Relaxed structures: Au(111) on Mo2N(101) (anti-anatase structure)

The metal film is strained to fit the substrate, and the learned potential PET-MAD placed it. DFT then relaxed the substrate's upper half and the film's two nearest planes, with the rest of the film rigid.

The substrate's slab alone (36 Mo and 18 N atoms), relaxed in r2SCAN+rVV10:
54
Lattice="-3.1461 3.8392 0 -8.5987 -7.6785 0 0 0 30.6743" pbc="T T F"
N -8.086 -5.582 5.5
N -6.268 -1.743 5.5
N -4.451 2.097 5.5
Mo -7.178 -3.659 5.693
Mo -5.361 0.18 5.693
Mo -0.397 0.18 5.693
N -8.862 -2.866 6.407
N -3.898 -2.866 6.407
N -2.081 0.973 6.407
Mo -9.726 -4.809 6.519
Mo -7.908 -0.969 6.519
Mo -2.945 -0.969 6.519
Mo -7.304 -5.95 7.386
Mo -5.486 -2.111 7.386
Mo -3.668 1.728 7.386
Mo -7.795 -3.372 8.244
Mo -5.978 0.467 8.244
Mo -1.014 0.467 8.244
Mo -10.235 -4.564 9.161
Mo -5.272 -4.564 9.161
N -9.44 -2.593 9.241
N -4.477 -2.593 9.241
Mo -3.454 -0.725 9.161
N -2.659 1.246 9.241
Mo -7.953 -5.634 10.222
N -6.956 -3.756 10.17
Mo -6.135 -1.795 10.222
N -5.139 0.083 10.17
N -0.175 0.083 10.17
Mo -4.318 2.044 10.222
Mo -3.659 -2.953 11.177
Mo -8.632 -2.93 11.182
Mo -1.843 0.865 11.174
Mo -4.109 -0.416 11.939
Mo -10.858 -4.29 11.96
Mo -5.943 -4.218 12.014
Mo -6.753 -1.467 12.936
Mo -1.75 -1.534 12.92
N -0.764 0.328 12.893
N -5.763 0.366 12.943
Mo -8.591 -5.33 12.988
N -7.661 -3.462 12.967
Mo -4.223 -2.699 13.986
Mo -2.373 0.977 13.991
Mo -9.177 -2.669 14.093
Mo -11.384 -3.894 14.557
Mo -4.78 -0.187 14.629
Mo -6.557 -3.779 14.66
N -2.893 -1.013 14.706
Mo -9.106 -5.397 15.424
Mo -7.162 -1.296 15.425
Mo -4.514 1.977 15.639
N -5.928 -5.266 15.722
N -2.495 2.181 15.806

The substrate's slab alone (36 Mo and 18 N atoms), relaxed in r2SCAN+rVV10:
54
Lattice="-3.1461 3.8392 0 -8.5987 -7.6785 0 0 0 30.6743" pbc="T T F"
N -8.086 -5.582 5.5
N -6.268 -1.743 5.5
N -4.451 2.097 5.5
Mo -7.178 -3.659 5.693
Mo -5.361 0.18 5.693
Mo -0.397 0.18 5.693
N -8.862 -2.866 6.407
N -3.898 -2.866 6.407
N -2.081 0.973 6.407
Mo -9.726 -4.809 6.519
Mo -7.908 -0.969 6.519
Mo -2.945 -0.969 6.519
Mo -7.304 -5.95 7.386
Mo -5.486 -2.111 7.386
Mo -3.668 1.728 7.386
Mo -7.795 -3.372 8.244
Mo -5.978 0.467 8.244
Mo -1.014 0.467 8.244
Mo -10.235 -4.564 9.161
Mo -5.272 -4.564 9.161
N -9.44 -2.593 9.241
N -4.477 -2.593 9.241
Mo -3.454 -0.725 9.161
N -2.659 1.246 9.241
Mo -7.953 -5.634 10.222
N -6.956 -3.756 10.17
Mo -6.135 -1.795 10.222
N -5.139 0.083 10.17
N -0.175 0.083 10.17
Mo -4.318 2.044 10.222
Mo -8.625 -2.932 11.168
Mo -3.662 -2.932 11.168
Mo -1.844 0.907 11.168
Mo -10.864 -4.248 11.986
Mo -5.901 -4.248 11.986
Mo -4.083 -0.409 11.986
Mo -8.544 -5.352 12.933
N -7.612 -3.494 12.926
Mo -6.726 -1.513 12.933
Mo -1.763 -1.513 12.933
N -5.794 0.346 12.926
N -0.83 0.346 12.926
Mo -9.145 -2.753 14.037
Mo -4.181 -2.753 14.037
Mo -2.364 1.086 14.037
Mo -11.511 -3.883 14.635
Mo -6.548 -3.884 14.635
Mo -4.73 -0.044 14.635
Mo -8.942 -5.279 15.43
Mo -7.124 -1.44 15.43
Mo -2.161 -1.44 15.43
N -9.034 -1.527 15.702
N -4.071 -1.527 15.702
N -2.253 2.312 15.702

The strained film alone (32 Au atoms), relaxed in r2SCAN+rVV10:
32
Lattice="-3.1461 3.8392 0 -8.5987 -7.6785 0 0 0 30.6743" pbc="T T F"
Au -7.362 -5.318 17.679
Au -10.01 -4.359 17.679
Au -5.212 -3.399 17.679
Au -7.86 -2.439 17.679
Au -3.062 -1.479 17.679
Au -5.71 -0.519 17.679
Au -0.913 0.44 17.679
Au -3.561 1.4 17.679
Au -7.892 -6.905 20.102
Au -5.742 -4.985 20.102
Au -8.39 -4.025 20.102
Au -3.593 -3.065 20.102
Au -6.241 -2.106 20.102
Au -1.443 -1.146 20.102
Au -4.091 -0.186 20.102
Au -1.941 1.734 20.102
Au -8.937 -5.604 22.481
Au -6.787 -3.685 22.481
Au -9.435 -2.725 22.481
Au -4.638 -1.765 22.481
Au -7.286 -0.805 22.481
Au -2.488 0.154 22.481
Au -5.136 1.114 22.481
Au -2.986 3.034 22.481
Au -7.338 -5.284 24.848
Au -9.986 -4.325 24.848
Au -5.188 -3.365 24.848
Au -7.836 -2.405 24.848
Au -3.039 -1.445 24.848
Au -5.686 -0.485 24.848
Au -0.889 0.474 24.848
Au -3.537 1.434 24.848
